Relaxed point defects in Mg4CdTe5 (P3m1)

Each is one defect in a periodic cell, named by the atoms that it adds and removes. Nearby atoms may have rearranged, and its site needn't be the most stable one. Unless it was free, the lattice is the bulk crystal's, which may come from another functional.

As in place of one Te atom (AsCd18Mg72Te89, charge -1), relaxed in r2SCAN+rVV10:
180
Lattice="13.709 0 0 6.8545 11.8723 0 0 0 37.2344" pbc="T T T"
Te 4.576 2.644 0.894
Te 9.149 2.646 0.894
Te 13.718 2.649 0.897
Te 6.864 6.602 0.894
Te 11.431 6.604 0.894
Te 16.005 6.604 0.893
Te 9.15 10.561 0.897
Te 13.721 10.562 0.895
Te 18.29 10.561 0.896
Mg 4.561 2.63 3.678
Mg 9.131 2.629 3.679
Mg 13.7 2.631 3.679
Mg 6.844 6.589 3.679
Mg 11.415 6.588 3.678
Mg 15.984 6.587 3.678
Mg 9.13 10.545 3.679
Mg 13.699 10.546 3.679
Mg 18.27 10.545 3.679
Te 6.847 3.95 4.6
Te 11.416 3.949 4.602
Te 15.985 3.949 4.602
Te 9.13 7.906 4.603
Te 13.7 7.907 4.601
Te 18.267 7.908 4.603
Te 11.414 11.864 4.602
Te 15.985 11.863 4.603
Te 20.555 11.864 4.6
Mg 0.012 0.01 7.391
Mg 4.578 0.01 7.393
Mg 9.151 0.009 7.395
Mg 2.295 3.967 7.393
Mg 6.865 3.967 7.392
Mg 11.436 3.966 7.393
Mg 4.58 7.926 7.394
Mg 9.151 7.925 7.394
Mg 13.719 7.924 7.393
Te 4.58 2.649 8.31
Te 9.15 2.649 8.311
Te 13.721 2.647 8.311
Te 6.865 6.605 8.309
Te 11.435 6.604 8.31
Te 16.004 6.606 8.31
Te 9.148 10.563 8.312
Te 13.718 10.563 8.31
Te 18.293 10.564 8.312
Mg 4.56 2.629 11.108
Mg 9.131 2.628 11.109
Mg 13.7 2.628 11.11
Mg 6.845 6.586 11.108
Mg 11.415 6.586 11.109
Mg 15.983 6.587 11.109
Mg 9.129 10.544 11.11
Mg 13.698 10.544 11.108
Mg 18.271 10.545 11.111
Te 6.846 3.947 12.019
Te 11.416 3.948 12.019
Te 15.984 3.948 12.019
Te 9.13 7.905 12.018
Te 13.699 7.906 12.019
Te 18.268 7.905 12.018
Te 11.414 11.863 12.019
Te 15.984 11.861 12.018
Te 20.555 11.864 12.022
Mg 0.014 0.013 14.827
Mg 4.583 0.01 14.825
Mg 9.152 0.012 14.824
Mg 2.298 3.97 14.825
Mg 6.867 3.967 14.826
Mg 11.437 3.968 14.825
Mg 4.584 7.926 14.824
Mg 9.153 7.925 14.825
Mg 13.722 7.925 14.825
Te 4.581 2.649 15.71
Te 9.153 2.65 15.71
Te 13.723 2.651 15.71
Te 6.869 6.606 15.71
Te 11.437 6.606 15.712
Te 16.008 6.608 15.711
Te 9.153 10.564 15.708
Te 13.723 10.564 15.71
Te 18.292 10.565 15.705
Cd 4.551 2.62 18.557
Cd 9.128 2.62 18.558
Cd 13.693 2.618 18.557
Cd 6.839 6.585 18.557
Cd 11.407 6.578 18.559
Cd 15.979 6.578 18.558
Cd 9.12 10.54 18.556
Cd 13.693 10.538 18.557
Cd 18.268 10.54 18.554
Te 6.844 3.946 19.534
Te 11.416 3.946 19.544
Te 15.982 3.945 19.543
Te 9.13 7.906 19.542
Te 13.697 7.903 19.541
Te 18.267 7.905 19.54
Te 11.412 11.86 19.543
Te 15.984 11.859 19.54
Te 20.553 11.861 19.544
Mg 6.874 3.976 22.347
Mg 0.019 0.018 22.365
Mg 4.571 0.009 22.36
Mg 9.176 0.009 22.358
Mg 2.288 3.963 22.36
Mg 11.459 3.963 22.362
Mg 13.726 7.932 22.355
Mg 9.156 7.952 22.36
Mg 18.297 7.951 22.359
Te 4.59 2.656 23.213
Te 9.158 2.655 23.214
Te 13.73 2.651 23.241
Te 6.872 6.615 23.215
Te 11.439 6.611 23.208
Te 16.014 6.61 23.208
Te 9.154 10.574 23.239
Te 13.728 10.575 23.207
Te 18.302 10.573 23.235
Cd 13.7 2.361 26.117
Cd 4.543 2.617 26.065
Cd 9.144 2.612 26.067
Cd 6.838 6.607 26.067
Cd 11.39 6.568 26.059
Cd 15.995 6.573 26.057
Cd 13.693 10.556 26.056
Cd 8.9 10.671 26.118
Cd 18.491 10.674 26.121
Te 11.458 3.921 27.001
Te 15.951 3.929 27.006
Te 6.85 3.952 27.02
Te 13.697 7.904 27.024
Te 9.131 7.953 27.001
Te 18.265 7.954 27.006
Te 11.381 11.843 27.007
Te 16.02 11.837 27.008
As 20.553 11.86 27.081
Mg 0.009 0.008 29.619
Mg 4.57 0.009 29.783
Mg 9.163 0.009 29.785
Mg 2.289 3.96 29.783
Mg 6.87 3.972 29.8
Mg 11.449 3.963 29.779
Mg 4.585 7.938 29.782
Mg 9.153 7.94 29.779
Mg 13.724 7.929 29.807
Te 4.583 2.65 30.715
Te 13.721 2.626 30.699
Te 9.157 2.652 30.715
Te 6.87 6.613 30.715
Te 11.434 6.606 30.711
Te 16.013 6.603 30.713
Te 9.133 10.575 30.7
Te 13.721 10.573 30.714
Te 18.306 10.573 30.703
Mg 4.559 2.628 33.491
Mg 9.131 2.628 33.492
Mg 13.699 2.62 33.464
Mg 6.844 6.589 33.492
Mg 11.412 6.584 33.488
Mg 15.985 6.585 33.489
Mg 9.123 10.548 33.465
Mg 13.699 10.545 33.49
Mg 18.275 10.547 33.468
Te 6.845 3.948 34.425
Te 11.42 3.945 34.419
Te 15.979 3.945 34.419
Te 9.13 7.911 34.42
Te 13.698 7.905 34.422
Te 18.267 7.91 34.421
Te 11.41 11.861 34.419
Te 15.988 11.86 34.421
Te 20.554 11.863 34.424
Mg 0.011 0.01 37.198
Mg 4.579 0.005 37.198
Mg 9.152 0.007 37.198
Mg 2.292 3.966 37.197
Mg 6.862 3.964 37.204
Mg 11.434 3.966 37.197
Mg 4.58 7.925 37.198
Mg 9.147 7.925 37.197
Mg 13.718 7.923 37.202
